Relaxed surfaces of Zr4GaSi3 (Cm)

Miller indices refer to the conventional cell with roughly a = 7.6 Å, b = 7.5 Å, c = 5.3 Å, beta = 110.7°. A slab's termination, or an adsorbate's site, needn't be the most stable one. Unless it was free, the lattice is the bulk crystal's, which may come from another functional.

A (110) slab (3 Ga, 9 Si and 12 Zr atoms), relaxed in r2SCAN with the first 8 atoms held:
24
Lattice="5.3619 0 0 1.3449 5.1873 0 0 0 28.835" pbc="T T F"
Ga 1.254 3.845 12.678
Zr 5.347 1.408 12.854
Zr 4.028 4.537 13.413
Si 2.755 2.089 13.567
Si 1.288 1.096 15.27
Zr 1.33 3.853 15.434
Zr 4.061 1.755 15.969
Si 4.1 4.524 16.157
Ga 5.334 4.247 7.346
Zr 4.041 1.741 7.784
Si 1.399 2.398 8.21
Zr 2.709 4.83 8.314
Si 5.361 1.428 10.108
Zr 5.364 4.178 10.222
Zr 2.734 2.072 10.775
Si 2.774 4.839 10.996
Ga 2.588 3.539 17.857
Zr 1.324 1.099 18.047
Zr 5.364 4.219 18.607
Si 4.063 1.762 18.727
Zr 2.715 3.543 20.589
Si 2.656 0.789 20.657
Zr 5.381 1.472 21.028
Si 5.483 4.159 21.394

A (110) slab (3 Ga, 9 Si and 12 Zr atoms), relaxed in r2SCAN with the first 8 atoms held:
24
Lattice="5.3619 0 0 1.3449 5.1873 0 0 0 28.8301" pbc="T T F"
Si 5.305 1.412 12.678
Zr 5.347 4.168 12.842
Zr 2.716 2.07 13.377
Si 2.755 4.839 13.565
Ga 1.254 3.845 15.263
Zr 5.347 1.408 15.439
Zr 4.028 4.537 15.999
Si 2.755 2.089 16.152
Si 3.942 1.779 7.456
Zr 4.015 4.461 7.748
Si 1.392 5.131 8.159
Zr 1.355 2.36 8.27
Ga 5.313 4.173 10.089
Zr 4.005 1.73 10.25
Zr 2.688 4.845 10.802
Si 1.422 2.395 10.982
Si 1.273 1.102 17.835
Zr 1.326 3.853 18.064
Zr 4.05 1.752 18.56
Si 4.052 4.512 18.729
Zr 1.336 1.129 20.522
Ga 2.617 3.561 20.742
Zr 5.33 4.244 21.046
Si 4.125 1.711 21.361

A (001) slab (3 Ga, 9 Si and 12 Zr atoms), relaxed in r2SCAN with the first 8 atoms held:
24
Lattice="5.3588 0 0 -0.0321 5.3587 0 0 0 27.9555" pbc="T T F"
Zr 1.332 1.348 12.515
Zr 3.987 4.019 12.515
Si 4.012 1.339 13.187
Ga 1.305 4.03 13.157
Si 2.676 0.002 14.757
Si 5.341 2.682 14.757
Zr 5.345 0.014 15.441
Zr 2.671 2.672 15.394
Zr 2.67 0.004 7.711
Zr 5.339 2.689 7.711
Ga 5.348 0.011 7.963
Si 2.661 2.682 8.033
Si 1.324 1.345 9.763
Si 3.99 4.027 9.763
Zr 1.326 4.009 10.341
Zr 3.987 1.364 10.396
Zr 2.678 0.005 17.561
Zr 5.338 2.68 17.561
Si 5.358 0.001 18.176
Ga 2.658 2.685 18.157
Si 1.341 1.358 19.94
Si 3.977 4.009 19.94
Zr 4.033 1.318 20.251
Zr 1.286 4.049 20.257

A (11-1) slab (3 Ga, 9 Si and 12 Zr atoms), relaxed in r2SCAN with the first 8 atoms held:
24
Lattice="5.3588 0 0 -1.3136 6.4279 0 0 0 26.2325" pbc="T T F"
Zr 0.014 4.458 11.681
Si 2.677 0.614 12.042
Si 2.693 4.977 12.108
Zr -0.011 1.104 12.449
Zr 2.686 2.777 13.778
Si 4.028 5.365 14.134
Ga 0.009 3.284 14.171
Zr 1.36 5.906 14.552
Zr 1.403 1.557 7.656
Si 2.71 4.019 7.806
Si 4.074 2.03 7.867
Zr 0.087 4.374 8.373
Zr 2.714 6.146 9.543
Ga 1.355 0.184 9.97
Si 0.006 2.278 9.999
Zr 2.701 2.832 10.376
Zr -0.005 1.089 15.889
Si 2.68 1.656 16.246
Si 1.334 3.72 16.218
Zr 4.008 4.183 16.696
Zr 1.303 5.921 17.811
Si 3.935 1.901 18.37
Zr 1.269 2.492 18.553
Ga 4.054 6.326 18.553
